Relaxed point defects in C5H13O4N3S (P-1)

Each is one defect in a periodic cell, named by the atoms that it adds and removes. Nearby atoms may have rearranged, and its site needn't be the most stable one. Unless it was free, the lattice is the bulk crystal's, which may come from another functional.

P in place of one S atom (C30H78N18O24PS5, atomic moments summing to 0.5 μB), relaxed in r2SCAN+rVV10:
156
Lattice="-8.9795 -6.1824 0.0246 -0.7816 -3.9791 11.0995 -10.796 6.2942 0.2055" pbc="T T T"
O -6.875 -4.6 0.141
O -4.474 1.6 0.175
O -11.081 1.66 0.251
H -14.515 -1.687 0.629
H -7.943 -1.728 0.566
H -6.741 -3.774 0.679
H -13.3 -3.747 0.719
H -3.555 -1.22 0.676
H -12.134 4.52 0.689
H -10.144 -1.149 0.804
H -4.502 0.03 0.826
H -10.945 2.487 0.787
H -16.733 -1.118 0.893
H -11.099 0.094 0.947
H -17.688 0.125 1.034
O -4.391 -0.911 1.112
H -10.132 -3.746 1.264
H -5.796 -1.777 1.302
O -17.563 -0.808 1.338
O -10.964 -0.833 1.263
H -14.344 2.47 1.35
H -7.73 2.464 1.342
O -6.629 -2.3 1.446
H -12.36 -1.727 1.351
H -9.988 4.488 1.445
O -13.188 -2.267 1.469
O -10.819 3.956 1.568
C -10.104 -3.708 2.356
H -6.777 -2.366 2.434
C -14.32 2.509 2.441
C -7.713 2.506 2.434
H -13.349 -2.351 2.455
H -4.46 -3.366 2.609
H -10.982 3.884 2.555
H -11.035 -3.281 2.73
H -9.243 -3.125 2.691
H -6.74 -4.91 2.826
H -15.845 -3.077 2.798
H -4.321 1.284 2.794
H -8.656 2.914 2.798
H -13.464 3.098 2.781
S -9.955 -5.411 2.889
H -10.937 1.346 2.944
H -4.014 -1.058 2.961
S -14.16 0.807 2.973
S -7.535 0.806 2.969
H -10.614 -0.98 3.124
H -17.221 -0.948 3.208
C -13.227 -4.874 3.898
C -6.656 -4.875 3.904
O -13.589 -2.525 4.035
O -7.002 -2.523 4.029
N -3.913 -1.042 3.978
C -10.852 1.383 4.022
N -10.516 -0.963 4.141
O -11.217 3.731 4.144
N -17.13 -0.93 4.225
H -3.774 -1.917 4.474
C -9.885 -5.218 4.62
C -13.372 -3.663 4.572
C -6.788 -3.66 4.568
H -10.366 -1.838 4.633
C -4.041 0.133 4.607
H -16.978 -1.803 4.72
C -14.083 1 4.705
C -7.47 1 4.698
C -10.995 2.596 4.686
H -9.572 -7.291 4.768
H -13.758 -1.069 4.848
H -7.151 -1.072 4.843
C -17.245 0.249 4.849
C -10.636 0.216 4.763
N -10.014 -4.05 5.209
N -9.681 -6.383 5.281
N -14.215 2.167 5.294
N -7.605 2.167 5.288
N -13.869 -0.164 5.365
N -7.254 -0.165 5.358
N -13.274 -3.724 5.948
N -6.683 -3.709 5.948
N -12.936 -6.055 5.999
N -6.35 -6.042 6.013
N -10.538 0.221 6.134
N -10.89 2.552 6.066
C -3.321 -4.121 6.459
H -13.379 -2.824 6.47
H -6.782 -2.805 6.466
C -13.074 -4.894 6.616
C -6.477 -4.876 6.606
C -9.919 -4.042 6.578
H -3.597 -2.067 6.584
H -11.008 3.456 6.582
C -9.584 -6.426 6.662
C -16.488 -4.007 6.682
H -10.185 -1.986 6.706
C -13.761 -0.208 6.746
C -7.148 -0.207 6.738
C -10.675 1.387 6.725
H -16.774 -1.956 6.805
N -3.441 -2.94 7.079
O -9.368 -7.56 7.206
N -10.026 -2.86 7.197
C -9.726 -5.211 7.325
N -16.624 -2.829 7.301
O -13.539 -1.343 7.286
O -6.932 -1.341 7.279
C -13.901 1.007 7.407
C -7.281 1.01 7.403
H -3.347 -2.919 8.095
H -9.94 -2.844 8.216
S -6.401 -4.687 8.337
H -16.527 -2.808 8.319
H -9.636 -5.173 8.402
P -13.038 -4.698 8.418
H -7.096 -6.978 8.526
H -11.94 -6.851 8.514
H -16.206 -5.139 8.508
H -4.73 -0.855 8.534
H -13.816 1.047 8.485
S -10.604 1.576 8.457
H -11.301 -0.715 8.641
H -9.509 -0.546 8.613
H -16.1 -0.512 8.698
H -9.595 -7.731 8.796
C -12.867 -6.435 8.919
C -6.24 -6.39 8.865
H -13.775 -1.489 8.879
H -7.197 -1.518 8.863
C -10.446 -0.128 8.984
O -9.752 -7.819 9.781
O -7.369 -1.6 9.846
H -10.582 -8.357 9.896
O -13.943 -1.535 9.867
H -12.827 -6.478 10.011
H -6.215 -6.353 9.957
O -2.989 -3.075 9.981
H -14.764 -2.076 10.004
H -8.202 -2.133 9.959
O -9.605 -3.013 10.08
H -10.424 -0.094 10.076
O -16.178 -2.962 10.179
H -2.868 -4.005 10.294
H -9.481 -3.946 10.385
H -3.817 -2.756 10.421
H -9.643 -6.346 10.541
H -16.058 -3.897 10.478
H -10.433 -2.7 10.528
H -8.433 -8.389 10.647
H -17.01 -2.652 10.623
H -13.819 -0.089 10.642
H -7.255 -0.122 10.601
H -6.038 -2.184 10.692
H -12.63 -2.129 10.747
O -9.497 -5.514 11.069
O -16.086 -5.473 11.154
O -13.686 0.733 11.189

P in place of one S atom (C60H156N36O48PS11, charge -1), relaxed in r2SCAN+rVV10:
312
Lattice="-3.9937 -8.4602 -11.2037 8.4083 -12.5138 -0.2576 -3.1693 -10.1987 11.0474" pbc="T T T"
H 3.246 -18.552 -10.222
H 1.023 -16.522 -10.1
H -0.986 -12.306 -10.099
H -3.187 -10.264 -9.983
C 3.279 -18.511 -9.131
H 0.037 -17.133 -8.985
C -0.941 -12.261 -9.008
H -4.165 -10.868 -8.859
H 2.348 -18.087 -8.753
H 4.14 -17.926 -8.801
H -0.081 -11.669 -8.688
S 3.435 -20.213 -8.596
H -1.871 -11.84 -8.623
S -0.772 -13.961 -8.469
H 2.753 -15.763 -8.356
H -1.425 -9.535 -8.232
C 0.147 -19.63 -7.521
C 2.525 -13.399 -7.457
O -0.196 -17.278 -7.403
C -4.054 -13.383 -7.38
N 2.837 -15.747 -7.338
O -4.402 -11.033 -7.255
C -1.677 -7.178 -7.341
N -1.333 -9.52 -7.213
C 3.509 -20.018 -6.866
C 0.013 -18.415 -6.861
C 0.349 -20.798 -6.779
H 3.007 -16.618 -6.847
C 2.396 -12.182 -6.796
H 3.83 -22.091 -6.717
C 2.736 -14.565 -6.715
C -0.69 -13.763 -6.738
C -4.187 -12.17 -6.714
H -1.179 -10.393 -6.72
C -1.827 -5.962 -6.685
H -0.367 -15.832 -6.593
C -3.848 -14.552 -6.639
C -1.458 -8.339 -6.593
N 3.379 -18.85 -6.276
N 3.718 -21.183 -6.204
N -0.474 -14.926 -6.077
N -0.819 -12.594 -6.15
N 0.116 -18.459 -5.481
N 0.447 -20.792 -5.408
N 2.514 -12.225 -5.416
N 2.844 -14.559 -5.346
N -3.748 -14.548 -5.268
N -4.082 -12.216 -5.333
N -1.713 -5.995 -5.305
N -1.362 -8.327 -5.223
H 0.01 -17.554 -4.963
H 0.789 -22.965 -4.852
C 3.476 -18.844 -4.906
H 2.409 -11.319 -4.901
C 3.825 -21.224 -4.824
C 0.318 -19.624 -4.819
H 3.23 -16.787 -4.778
C 2.725 -13.39 -4.757
C -0.718 -12.588 -4.78
H -4.191 -11.311 -4.819
H -1.825 -5.082 -4.793
H -3.408 -16.786 -4.698
C -0.357 -14.967 -4.697
C -3.876 -13.383 -4.675
H -0.991 -10.533 -4.649
C -1.495 -7.155 -4.64
N 0.958 -23.836 -4.361
O 4.048 -22.357 -4.279
N 3.357 -17.664 -4.285
O 6.383 -16.171 -4.255
C 3.686 -20.01 -4.163
N -3.156 -17.643 -4.218
O -0.121 -16.097 -4.155
N -0.839 -11.407 -4.157
O 2.214 -9.848 -4.104
C -0.5 -13.752 -4.036
H 1.047 -23.817 -3.345
H 3.465 -17.647 -3.269
H -3.166 -17.645 -3.198
H 1.386 -26.122 -3.137
H 3.771 -19.97 -3.085
S 0.393 -19.428 -3.089
H 6.207 -13.775 -3.053
H -0.748 -11.39 -3.14
H -2.839 -19.961 -3.019
H -0.409 -13.712 -2.959
S 2.811 -13.202 -3.025
H -0.316 -21.714 -2.882
H 1.477 -21.555 -2.931
H 3.912 -15.321 -2.89
S -3.797 -13.199 -2.943
H 1.948 -7.45 -2.915
S -1.418 -6.953 -2.909
H -4.504 -15.49 -2.755
H 2.12 -15.495 -2.827
H -2.713 -15.328 -2.806
H -0.312 -9.07 -2.752
H 3.812 -22.505 -2.694
H 6.222 -16.299 -2.675
H -2.101 -9.247 -2.694
C 0.547 -21.129 -2.553
H -0.394 -16.276 -2.57
C 2.981 -14.906 -2.501
H 1.989 -10.029 -2.531
C -3.642 -14.906 -2.422
C -1.244 -8.652 -2.37
O 1.259 -28.733 -1.739
O 3.652 -22.576 -1.707
O 6.068 -16.379 -1.684
H 2.821 -23.109 -1.581
O -2.914 -22.61 -1.648
H 5.239 -16.907 -1.558
O -0.557 -16.351 -1.585
H 0.581 -21.086 -1.462
H -1.389 -16.885 -1.454
O 1.836 -10.128 -1.543
O 1.419 -23.99 -1.448
O 3.812 -17.803 -1.4
H 3.023 -14.869 -1.41
H 1.005 -10.66 -1.42
O -2.774 -17.757 -1.281
H -3.606 -14.873 -1.331
O 6.224 -11.569 -1.327
O -0.408 -11.536 -1.272
H -1.206 -8.607 -1.279
O 2.009 -5.359 -1.196
H 1.543 -24.922 -1.139
H 3.944 -18.729 -1.078
H 6.364 -12.508 -1.054
H 1.365 -27.304 -0.984
H 0.589 -23.681 -1
H -2.679 -18.705 -1.019
H 2.98 -17.492 -0.958
H -0.286 -12.469 -0.969
H -2.85 -21.122 -0.894
H 3.784 -21.114 -0.917
H -3.626 -17.461 -0.868
H 6.159 -14.908 -0.901
H 5.383 -11.287 -0.89
H 2.105 -6.289 -0.879
H -1.622 -23.143 -0.773
H -0.435 -14.874 -0.828
H -1.227 -11.212 -0.814
H 1.181 -5.018 -0.774
H -5.825 -16.9 -0.657
H 0.762 -16.92 -0.722
H 3.152 -10.706 -0.668
H 1.937 -8.678 -0.748
H -3.425 -10.624 -0.577
H -1.032 -4.452 -0.54
O 1.511 -26.475 -0.442
O -2.713 -20.295 -0.356
O 3.925 -20.293 -0.374
O 6.27 -14.095 -0.338
O -0.29 -14.043 -0.301
O -0.848 -23.329 -0.171
O 2.07 -7.858 -0.2
O 1.542 -17.113 -0.134
O 3.92 -10.904 -0.069
O -5.063 -17.085 -0.045
O -2.648 -10.818 0.011
H 2.286 -26.68 0.146
O -0.285 -4.662 0.081
H -1.941 -20.482 0.238
H 4.678 -20.503 0.246
H 7.062 -14.281 0.232
H 0.477 -14.238 0.301
H 0.087 -26.126 0.381
H -0.715 -22.501 0.364
H 2.474 -19.924 0.425
H 1.682 -16.286 0.403
H 2.854 -8.047 0.381
H -0.877 -24.89 0.519
H -4.15 -19.905 0.485
H -4.934 -16.253 0.481
H -1.753 -13.659 0.506
H 4.858 -13.719 0.472
H 4.067 -10.075 0.462
H -5.089 -18.657 0.635
H 1.517 -18.682 0.555
H 3.902 -12.472 0.614
H -2.532 -10.013 0.588
H 0.627 -7.472 0.624
H -0.131 -3.824 0.594
H -2.697 -12.408 0.659
O -0.752 -25.824 0.822
H -0.317 -6.22 0.757
H 2.472 -22.517 0.872
O 1.636 -19.615 0.858
H 4.844 -16.325 0.924
O -2.594 -13.353 0.926
O 4.025 -13.405 0.918
H 0.225 -20.498 1.005
O -4.947 -19.576 0.974
H -1.774 -16.254 0.995
O -0.604 -21.03 1.133
H 2.621 -14.288 1.053
H -3.984 -14.234 1.122
H 0.596 -10.051 1.061
O -0.203 -7.155 1.063
O 1.791 -14.823 1.173
O 4.192 -8.602 1.232
O -4.811 -14.769 1.252
H -1.63 -8.046 1.257
O -2.457 -8.574 1.398
O -0.021 -2.34 1.36
C 2.506 -22.491 1.964
C 4.879 -16.28 2.016
H -0.763 -21.099 2.121
C -1.73 -16.21 2.086
H -4.969 -14.851 2.238
H 1.631 -14.906 2.162
C 0.644 -10.023 2.153
H 1.586 -22.046 2.345
H 3.382 -21.932 2.303
H 5.736 -15.684 2.339
H 3.947 -15.859 2.394
H -0.872 -15.615 2.41
H -2.597 -8.657 2.404
S 2.619 -24.2 2.484
H -0.734 -23.635 2.513
H -2.659 -15.791 2.474
H 1.494 -9.418 2.477
S 5.051 -17.978 2.56
S -1.556 -17.91 2.621
H 1.676 -17.46 2.554
H -4.931 -17.421 2.629
H 4.053 -11.208 2.605
H -0.293 -9.63 2.551
H 2 -19.781 2.745
S 0.846 -11.725 2.67
H -2.568 -11.159 2.723
H -0.149 -4.958 2.746
H 4.362 -13.535 2.784
H -2.241 -13.47 2.871
H 0.146 -7.291 2.929
C 1.758 -17.418 3.632
O -0.997 -21.248 3.709
O 1.408 -15.069 3.737
N 2.083 -19.764 3.762
O -5.238 -15.035 3.813
N 4.457 -13.518 3.801
C -2.471 -11.127 3.799
N -2.156 -13.474 3.884
O -2.789 -8.769 3.938
N 0.265 -7.271 3.944
C 2.74 -24.006 4.216
H 2.26 -20.636 4.252
C 5.122 -17.768 4.291
C 1.62 -16.201 4.288
H 4.602 -14.395 4.291
H 3.047 -26.074 4.357
C 1.969 -18.581 4.38
C -1.48 -17.711 4.353
H -1.996 -14.355 4.358
C 0.911 -11.537 4.404
H 0.377 -8.151 4.438
H -1.16 -19.78 4.508
H 5.458 -19.847 4.463
H 1.206 -13.606 4.548
C -2.259 -12.301 4.549
C -2.581 -9.925 4.486
N 2.62 -22.84 4.812
N 2.94 -25.173 4.873
N 4.983 -16.59 4.862
N -1.613 -16.542 4.936
N -1.269 -18.873 5.017
N 5.343 -18.922 4.964
N 0.806 -10.368 4.994
N 1.111 -12.703 5.063
N 2.069 -18.568 5.749
N 1.718 -16.237 5.669
N -2.465 -9.982 5.844
N -2.157 -12.333 5.894
C 2.735 -22.842 6.18
C 5.078 -16.564 6.232
H 1.605 -15.326 6.182
C 3.038 -25.224 6.253
H 2.527 -20.782 6.32
C 5.451 -18.94 6.348
C 1.933 -17.398 6.333
C -1.517 -16.524 6.308
C -1.168 -18.909 6.399
H -1.798 -14.453 6.45
C 1.22 -12.748 6.442
C 0.902 -10.368 6.363
H -2.559 -9.094 6.359
C -2.272 -11.158 6.565
N 2.64 -21.662 6.81
C 2.922 -24.013 6.921
O 5.689 -20.054 6.908
N -1.636 -15.345 6.924
C 5.297 -17.714 6.99
O 1.442 -13.888 6.983
C -1.304 -17.693 7.055
C 1.098 -11.536 7.106
H 2.775 -21.647 7.822
H -1.544 -15.329 7.94
S 2.005 -17.205 8.065
H 3.125 -19.316 8.214
H 1.336 -19.506 8.258
P -2.215 -10.955 8.305
H -1.075 -13.132 8.376
H 5.444 -20.23 8.48
H -2.834 -13.344 8.519
C 2.187 -18.907 8.592
H 1.218 -14.052 8.566
C -1.987 -12.712 8.81
H 4.46 -20.859 9.577
H 2.221 -18.871 9.684
H 0.237 -14.663 9.682
H -1.889 -12.741 9.9

Sn in place of one S atom (C30H78N18O24S5Sn), relaxed in r2SCAN+rVV10:
156
Lattice="-8.9795 -6.1824 0.0246 -0.7816 -3.9791 11.0995 -10.796 6.2942 0.2055" pbc="T T T"
O -6.834 -4.626 0.158
O -4.453 1.532 0.169
O -11.004 1.715 0.311
H -14.475 -1.681 0.59
H -7.957 -1.732 0.584
H -3.589 -1.307 0.604
H -13.248 -3.809 0.689
H -6.721 -3.8 0.703
H -4.518 -0.029 0.731
H -12.146 4.45 0.739
H -16.719 -1.148 0.899
H -10.129 -1.114 0.854
H -10.922 2.538 0.862
O -4.446 -0.985 0.988
H -17.652 0.109 1.038
H -11.061 0.138 1.007
H -10.1 -3.732 1.326
H -5.834 -1.811 1.28
H -12.337 -1.718 1.312
O -17.549 -0.829 1.339
O -10.939 -0.789 1.326
H -14.389 2.425 1.301
H -7.8 2.447 1.321
O -13.154 -2.277 1.39
O -6.666 -2.326 1.456
H -10.001 4.516 1.526
O -10.837 3.999 1.671
C -10.105 -3.667 2.417
H -6.798 -2.381 2.448
H -13.381 -2.345 2.367
C -14.36 2.461 2.392
C -7.777 2.497 2.412
H -4.499 -3.418 2.566
H -4.513 1.273 2.641
H -11.043 -3.221 2.749
H -13.507 3.055 2.729
H -11.014 3.958 2.655
H -6.777 -4.929 2.829
H -15.889 -3.113 2.772
H -9.245 -3.094 2.768
H -4.126 -1.092 2.816
H -8.707 2.934 2.778
S -14.189 0.76 2.921
S -10.006 -5.36 2.99
S -7.649 0.798 2.96
H -11.025 1.439 3.016
H -17.229 -0.962 3.209
H -10.667 -0.898 3.167
C -13.351 -4.876 3.738
N -4.008 -1.047 3.83
C -6.69 -4.893 3.907
O -13.745 -2.526 3.9
O -7.027 -2.541 4.034
C -10.919 1.466 4.093
N -17.169 -0.949 4.229
N -10.584 -0.884 4.188
O -11.3 3.812 4.249
H -3.8 -1.895 4.347
C -13.476 -3.668 4.417
C -4.106 0.14 4.443
C -6.812 -3.678 4.572
C -9.934 -5.141 4.708
H -17 -1.823 4.718
H -10.42 -1.757 4.678
C -14.116 0.958 4.652
C -7.518 0.998 4.683
H -13.825 -1.111 4.791
H -7.17 -1.068 4.826
C -10.686 0.293 4.819
C -11.059 2.673 4.771
H -9.688 -7.221 4.888
C -17.282 0.23 4.851
N -14.245 2.129 5.233
N -9.99 -3.953 5.276
N -13.908 -0.205 5.315
N -7.274 -0.162 5.341
N -7.644 2.165 5.276
N -9.789 -6.305 5.394
N -12.889 -6.033 5.825
N -13.274 -3.727 5.781
N -6.39 -6.063 6.017
N -6.693 -3.725 5.951
N -10.936 2.611 6.15
N -10.55 0.286 6.186
H -13.355 -2.836 6.31
C -12.974 -4.871 6.447
C -3.351 -4.155 6.398
H -6.764 -2.812 6.46
H -3.64 -2.099 6.519
C -6.497 -4.894 6.609
C -9.862 -3.918 6.635
C -16.48 -4.007 6.666
H -9.927 -1.85 6.721
C -13.787 -0.242 6.696
C -7.113 -0.202 6.715
H -11.075 3.496 6.677
C -9.713 -6.337 6.77
H -16.782 -1.959 6.795
C -10.695 1.442 6.794
N -3.481 -2.974 7.012
N -9.784 -2.724 7.221
O -13.561 -1.374 7.239
O -6.876 -1.336 7.246
O -9.515 -7.456 7.323
N -16.621 -2.831 7.289
C -9.84 -5.092 7.434
C -13.921 0.978 7.351
C -7.229 1.016 7.38
H -3.402 -2.952 8.028
H -9.735 -2.702 8.242
S -6.408 -4.702 8.34
H -16.509 -2.809 8.304
H -13.829 1.026 8.428
H -16.098 -5.129 8.481
H -9.499 -5.036 8.462
S -10.61 1.615 8.525
H -11.955 -7.26 8.647
H -7.081 -7.002 8.557
Sn -12.317 -4.6 8.57
H -4.73 -0.802 8.593
H -11.23 -0.703 8.668
H -16.088 -0.518 8.678
H -9.442 -0.464 8.701
H -13.747 -1.523 8.844
H -7.11 -1.499 8.821
H -9.656 -7.722 8.938
C -6.222 -6.402 8.869
C -10.408 -0.087 9.041
C -12.764 -6.658 9.062
O -13.893 -1.594 9.834
O -7.274 -1.569 9.807
O -9.776 -7.879 9.912
H -10.588 -8.458 9.999
H -6.168 -6.358 9.959
O -2.94 -3.221 9.983
H -14.73 -2.107 9.981
H -8.099 -2.101 9.951
H -12.782 -6.798 10.143
H -10.421 -0.059 10.133
O -16.153 -2.975 10.167
O -9.497 -2.963 10.158
H -2.845 -4.147 10.319
H -9.413 -3.907 10.437
H -3.764 -2.866 10.396
H -16.049 -3.911 10.477
H -9.687 -6.361 10.606
H -16.98 -2.653 10.611
H -10.335 -2.644 10.582
H -7.212 -0.103 10.564
H -8.417 -8.43 10.692
H -5.977 -2.209 10.652
H -13.779 -0.19 10.652
H -12.534 -2.117 10.778
O -16.065 -5.464 11.138
O -9.505 -5.506 11.081
O -13.687 0.626 11.218

Sn in place of one S atom (C30H78N18O24S5Sn, charge -1, atomic moments summing to 0.5 μB), relaxed in r2SCAN+rVV10:
156
Lattice="-8.9795 -6.1824 0.0246 -0.7816 -3.9791 11.0995 -10.796 6.2942 0.2055" pbc="T T T"
O -6.882 -4.63 0.151
O -4.508 1.544 0.198
O -12.913 4.711 0.237
O -11.073 1.689 0.295
H -7.991 -1.767 0.539
H -14.521 -1.689 0.62
H -13.315 -3.798 0.724
H -6.762 -3.797 0.684
H -3.599 -1.237 0.709
H -10.18 -1.16 0.798
H -4.565 0.011 0.801
H -10.944 2.522 0.822
H -12.126 4.515 0.81
H -16.712 -1.128 0.896
H -17.673 0.115 1.044
H -11.116 0.085 0.968
O -4.474 -0.941 1.072
H -10.155 -3.742 1.26
H -5.846 -1.797 1.283
H -12.39 -1.745 1.327
O -10.966 -0.831 1.304
H -14.392 2.457 1.305
H -7.727 2.462 1.312
O -6.678 -2.325 1.433
O -17.54 -0.816 1.354
O -13.212 -2.284 1.46
H -9.953 4.496 1.485
O -10.784 3.965 1.62
C -10.136 -3.705 2.352
H -6.82 -2.39 2.423
C -14.352 2.51 2.396
C -7.698 2.502 2.403
H -13.374 -2.34 2.454
H -4.488 -3.367 2.572
H -10.944 3.884 2.608
H -11.083 -3.306 2.719
H -9.295 -3.099 2.694
H -13.5 3.114 2.715
H -6.741 -4.936 2.821
H -15.799 -3.124 2.763
H -4.39 1.324 2.757
H -8.618 2.953 2.777
S -9.947 -5.404 2.882
H -4.087 -1.02 2.925
S -14.166 0.815 2.944
S -7.597 0.799 2.942
H -10.945 1.338 2.96
H -10.63 -0.986 3.135
H -17.183 -0.96 3.215
C -6.652 -4.891 3.898
C -13.272 -4.827 3.859
N -3.956 -0.996 3.935
O -13.623 -2.472 4.01
O -7.03 -2.545 4.01
C -10.859 1.374 4.038
N -10.525 -0.972 4.153
N -17.104 -0.941 4.234
O -11.21 3.721 4.166
H -3.811 -1.867 4.433
C -13.399 -3.623 4.543
C -9.885 -5.213 4.615
C -6.797 -3.675 4.556
H -10.388 -1.85 4.644
C -4.074 0.183 4.576
H -16.934 -1.812 4.727
C -14.088 1.037 4.673
C -7.484 0.997 4.672
C -10.992 2.585 4.706
H -9.578 -7.284 4.764
H -7.16 -1.069 4.814
H -13.762 -1.033 4.847
C -10.644 0.206 4.778
C -17.227 0.242 4.851
N -9.998 -4.044 5.205
N -14.227 2.215 5.237
N -9.679 -6.378 5.276
N -7.265 -0.167 5.331
N -7.614 2.162 5.27
N -13.868 -0.115 5.351
N -13.28 -3.696 5.908
N -6.685 -3.709 5.935
N -12.943 -6.012 5.958
N -6.333 -6.041 6.015
N -10.541 0.212 6.147
N -10.884 2.542 6.085
C -3.331 -4.042 6.403
H -13.376 -2.809 6.429
H -6.797 -2.799 6.449
H -3.628 -1.968 6.525
C -13.069 -4.854 6.615
C -6.468 -4.87 6.599
C -9.899 -4.042 6.574
H -10.994 3.452 6.597
C -9.572 -6.424 6.655
C -16.494 -4.021 6.662
H -10.186 -1.991 6.715
C -7.171 -0.218 6.709
C -13.756 -0.13 6.736
C -10.672 1.376 6.742
H -16.733 -1.962 6.802
N -3.46 -2.854 7.005
O -9.345 -7.561 7.194
N -9.988 -2.861 7.198
O -6.974 -1.36 7.245
C -9.701 -5.21 7.319
N -16.607 -2.841 7.291
O -13.526 -1.246 7.298
C -7.306 0.994 7.38
C -13.903 1.101 7.37
H -3.368 -2.823 8.018
H -9.952 -2.856 8.218
S -6.389 -4.671 8.329
H -16.475 -2.822 8.304
H -9.624 -5.174 8.396
H -13.821 1.166 8.447
H -7.098 -6.96 8.524
H -16.215 -5.156 8.483
S -10.599 1.557 8.472
H -11.87 -7.009 8.621
H -11.284 -0.74 8.65
H -9.492 -0.56 8.625
H -16.102 -0.505 8.691
H -9.575 -7.763 8.789
Sn -13.035 -4.551 8.808
H -7.181 -1.508 8.827
H -4.638 -1.087 8.811
C -6.238 -6.375 8.858
H -13.771 -1.36 8.901
C -10.433 -0.148 8.994
C -12.755 -6.687 9.173
O -9.714 -7.887 9.772
O -7.345 -1.586 9.814
H -10.547 -8.427 9.882
H -6.206 -6.333 9.949
H -8.172 -2.12 9.941
O -13.97 -1.372 9.883
O -2.912 -3.185 10.005
H -14.743 -1.979 10.011
O -9.574 -3.001 10.132
H -10.413 -0.118 10.086
H -12.59 -6.866 10.237
O -16.161 -2.912 10.201
H -2.831 -4.093 10.394
H -9.489 -3.951 10.389
H -3.736 -2.805 10.383
H -9.684 -6.38 10.511
H -16.003 -3.85 10.463
H -8.433 -8.425 10.641
H -17.008 -2.651 10.643
H -10.419 -2.698 10.553
H -7.25 -0.103 10.582
H -6.03 -2.205 10.677
H -13.82 -0.06 10.734
H -12.599 -2.118 10.765
O -9.54 -5.549 11.039
O -16.106 -5.471 11.163
